Relaxed structures: Al0.75Ga0.25As0.5Sb0.5/Al0.375Ga0.625As0.125Sb0.875 on InP(001)

Each layer is strained to the substrate's lattice, and an alloy is one quasirandom cell.

A superlattice of the two layers (Al27As16Ga21Sb32), relaxed in r2SCAN:
96
Lattice="8.3226 0 0 0 8.3226 0 0 0 36.4847" pbc="T T T"
Al 0.077 4.181 0.711
Al 4.099 4.156 0.685
Ga 4.194 8.322 0.721
Al 8.3 8.299 0.782
As 2.104 4.187 2.13
As 2.108 8.302 2.107
Sb 6.232 4.167 2.226
As 6.222 8.298 2.171
Al 2.097 2.073 3.455
Ga 6.239 1.949 3.637
Al 2.168 6.257 3.551
Al 6.139 6.367 3.703
Sb 0.058 2.031 5.126
Sb 4.119 2.051 5.14
Sb 0.038 6.288 5.129
As 4.109 6.29 5.097
Ga 4.156 4.286 6.546
Al 0.001 4.16 6.658
Ga 4.059 8.215 6.658
Al 0.134 8.318 6.79
Sb 2.124 4.188 8.196
Sb 6.196 4.203 8.201
As 2.134 8.276 8.209
Sb 6.208 8.289 8.198
Al 2.2 1.957 9.628
Al 2.096 6.347 9.738
Al 6.101 2.078 9.755
Al 6.237 6.253 9.862
As 4.101 2.044 11.183
Sb 0.036 2.054 11.161
As 0.05 6.289 11.167
As 4.12 6.273 11.173
Al 4.036 4.166 12.496
Al 0.143 4.285 12.592
Ga 4.144 8.311 12.612
Al 0.017 8.218 12.704
Sb 6.217 4.191 13.97
As 6.209 8.276 14.008
As 2.127 4.208 14.06
As 2.114 8.287 14.07
Ga 6.241 1.988 15.39
Al 2.091 2.085 15.382
Al 2.206 6.251 15.518
Al 6.112 6.329 15.519
Sb 4.185 2.064 16.982
Sb 8.305 2.062 16.976
As 4.179 6.259 17.03
Sb 8.303 6.262 16.981
Ga 4.254 4.236 18.476
Al 4.246 8.229 18.517
Al 8.198 4.166 18.555
Al 8.225 8.319 18.6
Sb 2.096 4.177 19.999
As 6.207 4.18 20.003
As 6.213 8.309 20.017
Sb 2.097 8.312 20.051
Ga 6.205 2.088 21.408
Ga 6.232 6.239 21.43
Ga 2.106 2.098 21.572
Ga 2.083 6.23 21.599
Sb 8.282 2.091 23.048
Sb 4.193 2.085 23.109
Sb 4.196 6.241 23.099
Sb 8.281 6.235 23.08
Al 8.308 0.006 24.663
Ga 4.176 4.17 24.681
Ga 8.306 4.159 24.659
Ga 4.175 8.318 24.681
Sb 2.084 0 26.27
Sb 2.076 4.162 26.255
Sb 6.246 4.161 26.253
Sb 6.239 8.32 26.271
Al 6.238 2.088 27.846
Ga 6.239 6.23 27.829
Al 2.085 2.086 27.889
Ga 2.083 6.236 27.873
Sb 4.194 6.237 29.45
Sb 8.29 6.236 29.436
Sb 4.192 2.09 29.475
Sb 8.294 2.086 29.463
Al 8.203 8.315 31.048
Ga 4.248 4.168 31.067
Al 8.217 4.168 31.067
Al 4.282 8.321 31.064
As 6.249 0.001 32.55
As 6.238 4.162 32.542
Sb 2.076 8.318 32.507
Sb 2.08 4.161 32.564
Ga 6.242 6.238 33.947
Ga 6.251 2.085 33.962
Ga 2.069 2.048 34.099
Ga 2.084 6.269 34.096
Sb 4.187 2.062 35.594
Sb 8.295 2.061 35.639
Sb 4.196 6.253 35.598
Sb 8.292 6.26 35.6
